Relaxed point defects in CsKSn2O3 (R-3m)

Each is one defect in a periodic cell, named by the atoms that it adds and removes. Nearby atoms may have rearranged, and its site needn't be the most stable one. Unless it was free, the lattice is the bulk crystal's, which may come from another functional.

Sn in place of one O atom (Cs8K8O23Sn17, charge -1, atomic moments summing to 0.5 μB), loosely relaxed in r2SCAN+rVV10:
56
Lattice="-6.1694 3.5619 9.8542 -6.1694 -3.5619 -9.8542 0 -7.1238 9.8542" pbc="T T T"
Sn -6.109 -3.744 -6.068
O -6.14 -1.951 -4.979
K -6.195 -3.572 -2.642
Sn -9.247 -1.696 -1.081
Sn -6.233 -6.793 -1.018
Sn -3.089 -1.63 -1.044
O -7.624 -2.849 -0.486
Cs -6.171 -10.497 -0.147
Cs -3.088 -4.997 -0.087
O -7.709 -7.894 -0.039
O -4.627 -2.487 0.043
O -1.55 -2.493 0.025
Cs -9.255 -5.259 0.089
O -6.101 -5.277 0.378
Sn -6.273 -3.313 0.987
Sn -9.189 -0.016 1.38
K -3.086 -1.695 2.438
K -6.202 -7.132 2.478
K -9.297 -2.618 2.922
Sn -6.215 -0.198 3.79
Sn -3.082 -5.313 3.852
Sn -9.255 -5.541 4.081
O -4.636 -6.374 4.712
Cs -9.243 1.637 4.732
O -4.628 -1.074 4.848
O -1.54 -1.081 4.787
O -6.2 1.617 4.847
O -10.824 -1.121 4.942
O -7.68 -1.116 4.95
Cs -3.089 1.6 4.908
O -7.693 -6.443 5.006
Cs -6.134 -3.699 4.972
O -9.25 -3.803 5.275
O -3.084 -3.753 5.277
Sn -6.05 -7.293 5.901
Sn -3.066 -1.826 5.986
Sn -9.255 -1.859 6.07
K -6.131 -0.006 7.211
K -3.076 -5.321 7.442
K -9.263 -5.415 7.506
Sn -6.099 -3.231 8.854
O -4.714 0.73 9.386
O -10.81 -4.291 9.497
O -7.727 -4.263 9.468
Cs -6.163 -6.942 9.687
O -3.084 -6.963 9.829
O -4.659 -4.343 9.869
O -6.234 -1.714 10.247
Sn -6.086 0.254 10.841
Sn -3.079 -5.193 10.886
Sn -9.256 -4.435 10.899
K -6.137 -3.588 12.338
O -7.694 -2.806 14.573
Cs -6.202 -0.141 14.816
O -4.636 -2.878 14.897
Sn -6.293 -3.743 15.76

Sn in place of one Cs atom (Cs7K8O24Sn17, charge +1), loosely relaxed in r2SCAN+rVV10:
56
Lattice="-6.1694 3.5619 9.8542 -6.1694 -3.5619 -9.8542 0 -7.1238 9.8542" pbc="T T T"
Sn -6.139 -3.448 -6.15
K -6.168 -3.43 -2.637
Sn -6.192 -7.081 -1.076
Sn -9.312 -1.766 -1.046
Sn -3.02 -1.737 -1.027
O -4.702 -2.803 -0.358
Sn -5.986 -10.216 -0.056
O -7.784 -2.748 -0.022
Cs -6.186 -0.063 -0.001
O -9.602 -0.098 0.232
O -6.224 -5.53 0.254
O -3.161 -0.18 0.339
Sn -6.134 -3.538 0.95
K -9.244 -1.823 2.465
K -3.024 -1.85 2.487
K -6.167 -7.047 2.563
Sn -9.254 -5.28 3.921
Sn -2.992 -5.29 3.961
Sn -6.123 0.165 3.968
O -10.773 -0.848 4.679
O -1.526 -0.843 4.658
O -7.694 -0.847 4.831
O -6.148 -8.854 4.867
Cs -9.223 -8.838 4.921
Cs -3.056 -8.839 4.933
O -7.682 -6.172 4.906
O -4.609 -6.182 4.871
Cs -12.309 -3.491 4.891
Cs -6.136 -3.48 4.918
O -4.616 -0.852 4.927
O -10.773 -6.188 5.01
O -9.23 -3.514 4.989
O -3.068 -3.518 5.016
O -1.526 -6.191 5.127
O -6.152 1.827 5.24
Sn -6.138 -7.072 5.933
Sn -9.28 -1.655 5.876
Sn -2.994 -1.658 5.9
K -9.172 -5.309 7.305
K -3.134 -5.335 7.354
K -6.229 0.018 7.382
Sn -6.145 -3.523 8.891
O -7.778 -4.62 9.63
O -4.678 0.686 9.55
O -1.349 -4.91 9.651
O -10.968 -4.821 9.737
O -4.576 -4.593 9.743
Cs -9.267 -1.845 9.841
O -7.802 0.67 9.791
Cs -3.105 -1.838 9.854
O -6.195 -1.939 10.234
Sn -9.23 -5.35 10.882
Sn -3.05 -5.399 10.89
Sn -6.158 0.072 10.857
K -6.113 -3.487 12.508
Sn -6.115 -3.456 16.007

Sn in place of one K atom (Cs8K7O24Sn17, charge +1), loosely relaxed in r2SCAN+rVV10:
56
Lattice="-6.1694 3.5619 9.8542 -6.1694 -3.5619 -9.8542 0 -7.1238 9.8542" pbc="T T T"
Cs -6.182 -3.571 -9.649
Sn -6.373 -3.694 -5.723
Cs -3.11 -1.794 -4.901
O -7.511 -4.343 -3.914
Sn -6.267 -3.62 -2.3
Sn -6.162 -7.274 -1.16
Sn -9.409 -1.758 -1.174
Sn -3.124 -1.824 -0.982
O -6.174 -5.139 -0.682
O -7.531 -2.768 -0.679
O -7.678 -7.908 0.078
O -4.653 -7.917 0.078
O -10.677 -2.67 0.171
O -4.567 -2.632 0.354
Sn -6.275 -3.616 0.841
K -6.188 -7.174 2.448
K -9.303 -1.764 2.452
K -3.123 -1.827 2.511
Sn -9.299 -5.366 3.909
Sn -6.194 -0.042 3.926
Sn -3.11 -5.321 3.959
O -6.138 -8.834 4.578
O -10.696 -0.895 4.588
Cs -6.19 -3.579 4.81
O -4.476 -0.854 4.8
O -7.703 -6.209 4.904
O -9.223 -3.567 4.917
O -2.985 -3.489 4.965
O -10.794 -6.229 5.054
O -4.606 -6.184 5.095
O -7.636 -0.899 5.144
Sn -6.205 -7.217 5.9
Sn -9.348 -1.766 5.921
Sn -3.278 -1.836 6.156
K -9.192 -5.328 7.336
K -3.107 -5.401 7.395
K -6.287 0.028 7.415
Sn -6.164 -3.582 8.771
O -3.043 -7.067 9.72
O -6.156 -1.756 9.726
O -9.212 -7.143 9.763
Cs -6.16 -7.118 9.803
O -7.723 -4.433 9.844
Cs -9.237 -1.775 9.84
O -7.64 0.935 9.814
O -4.63 -4.434 9.853
Cs -3.112 -1.805 9.917
Sn -9.246 -5.361 10.859
Sn -3.091 -5.345 10.866
Sn -6.171 -0.044 10.88
K -6.191 -3.593 12.329
O -6.151 -5.339 14.722
Cs -3.113 -5.327 14.73
O -7.703 -2.667 14.762
Cs -6.174 -0.032 14.753
Sn -6.209 -3.598 15.845
